Relaxed structures: ZrFe10Si2

In ZrFe10Si2, one Si atom in 4 was replaced by Ga or Sn. All runs used one cell of 26 atoms, in which the atoms and the lattice relaxed.

ZrFe10Si2 (C2/m), spin-polarized, relaxed in PBEsol:
{"group": "C2/m", "cell": {"a": 9.362, "b": 8.045, "c": 4.618, "beta": 119.54}, "sites": [["Fe", "4e", 0.25, 0.25, 0], ["Fe", "4f", 0.25, 0.25, 0.5], ["Fe", "4g", 0, 0.3528, 0], ["Fe", "4h", 0, 0.2026, 0.5], ["Fe", "4i", 0.1396, 0.5, 0.6396], ["Si", "4i", 0.2321, 0, 0.7322], ["Zr", "2a", 0, 0, 0]]}

Ga substituting for Si in ZrFe10Si2 (C2/m), 1 in 4, spin-polarized, relaxed in PBEsol:
26
Lattice="2.3186 4.0588 -4.0708 -2.3186 4.0588 4.0708 6.9591 -4.0588 4.0726" pbc="T T T"
Fe 2.28 4.059 -1.139
Fe 6.962 1.648 0.001
Fe 2.316 1.72 -0.005
Fe 4.65 2.85 0.007
Fe 2.315 4.059 1.141
Ga 2.317 0 1.832
Si 6.96 0 1.883
Fe 5.803 -2.029 2.037
Fe 8.118 -2.027 2.034
Fe 5.803 2.029 2.037
Fe 8.118 2.027 2.034
Fe 1.157 2.063 2.047
Fe 3.481 2.063 2.049
Fe 1.157 6.055 2.047
Fe 3.481 6.055 2.049
Si -0.02 4.059 2.208
Si 4.66 4.059 2.185
Fe 4.672 0 2.939
Fe 6.949 -1.187 4.076
Fe 2.332 1.209 4.078
Fe 6.949 1.187 4.076
Fe -0.003 2.339 4.066
Fe 4.644 2.411 4.071
Zr 2.329 4.059 4.063
Fe 4.645 0 5.212
Zr 4.633 0 8.133

Ga substituting for Si in ZrFe10Si2 (C2/m), 1 in 4, spin-polarized, relaxed in r2SCAN (doubtful):
26
Lattice="2.3783 4.1508 -4.1578 -2.3783 4.1508 4.1578 7.1356 -4.1508 4.1582" pbc="T T T"
Fe 2.355 4.151 -1.183
Fe 7.139 1.676 0.001
Fe 2.376 1.755 -0.003
Fe 4.772 2.928 0.012
Fe 2.368 4.151 1.193
Ga 2.378 0 1.864
Si 7.134 0 1.901
Fe 5.948 -2.075 2.079
Fe 1.185 2.106 2.084
Fe 3.573 2.105 2.09
Fe 5.948 2.075 2.079
Fe 8.322 2.074 2.075
Fe 1.185 6.196 2.084
Fe 3.573 6.196 2.09
Si -0.016 4.151 2.279
Si 4.774 4.151 2.251
Fe 4.777 0 2.976
Zr 2.397 4.151 4.146
Zr 7.117 4.151 4.142
Fe 7.121 -1.211 4.158
Fe 2.393 1.223 4.169
Fe 7.121 1.211 4.158
Fe -0.002 2.395 4.154
Fe 4.761 2.475 4.159
Fe 4.767 0 5.338
Fe 5.944 2.076 6.233

Sn substituting for Si in ZrFe10Si2 (C2/m), 1 in 4, spin-polarized, relaxed in PBEsol:
26
Lattice="2.3321 4.1172 -4.0898 -2.3321 4.1172 4.0898 7.0093 -4.1172 4.0972" pbc="T T T"
Fe 2.211 4.117 -1.141
Fe 7.018 1.681 0.008
Fe 2.326 1.822 -0.021
Fe 4.707 2.875 0.047
Fe 2.337 4.117 1.145
Sn 2.325 0 1.818
Si 7.006 0 1.878
Fe 8.17 2.054 2.045
Fe 5.849 -2.052 2.055
Fe 3.52 2.15 2.073
Fe 5.849 2.052 2.055
Fe 1.156 2.163 2.064
Fe 1.156 6.072 2.064
Fe 3.52 6.084 2.073
Si -0.055 4.117 2.229
Si 4.726 4.117 2.204
Fe 4.768 0 2.974
Zr 2.39 4.117 4.046
Fe 6.984 -1.191 4.097
Fe 2.375 1.242 4.136
Fe 6.984 1.191 4.097
Fe -0.006 2.295 4.069
Fe 4.685 2.436 4.098
Zr 6.962 4.117 4.051
Fe 4.677 0 5.25
Fe 5.838 2.063 6.134

Sn substituting for Si in ZrFe10Si2 (C2/m), 1 in 4, spin-polarized, relaxed in r2SCAN (doubtful):
26
Lattice="2.3886 4.207 -4.18 -2.3886 4.207 4.18 7.1788 -4.207 4.1874" pbc="T T T"
Fe 2.284 4.207 -1.183
Fe 7.185 1.698 0.011
Fe 2.395 1.9 -0.025
Fe 4.827 2.958 0.052
Fe 2.37 4.207 1.203
Sn 2.387 0 1.826
Si 7.168 0 1.904
Fe 5.99 -2.103 2.104
Fe 5.99 2.103 2.104
Fe 8.364 2.104 2.084
Fe 1.183 2.194 2.094
Fe 3.611 2.183 2.124
Fe 1.183 6.221 2.094
Fe 3.611 6.231 2.124
Si -0.038 4.207 2.315
Si 4.823 4.207 2.279
Fe 4.862 0 3.02
Zr 2.46 4.207 4.141
Zr 7.119 4.207 4.148
Fe 7.142 -1.214 4.18
Fe 2.438 1.249 4.232
Fe 7.142 1.214 4.18
Fe 0.006 2.308 4.155
Fe 4.796 2.509 4.191
Fe 4.803 0 5.376
Fe 5.975 2.103 6.264
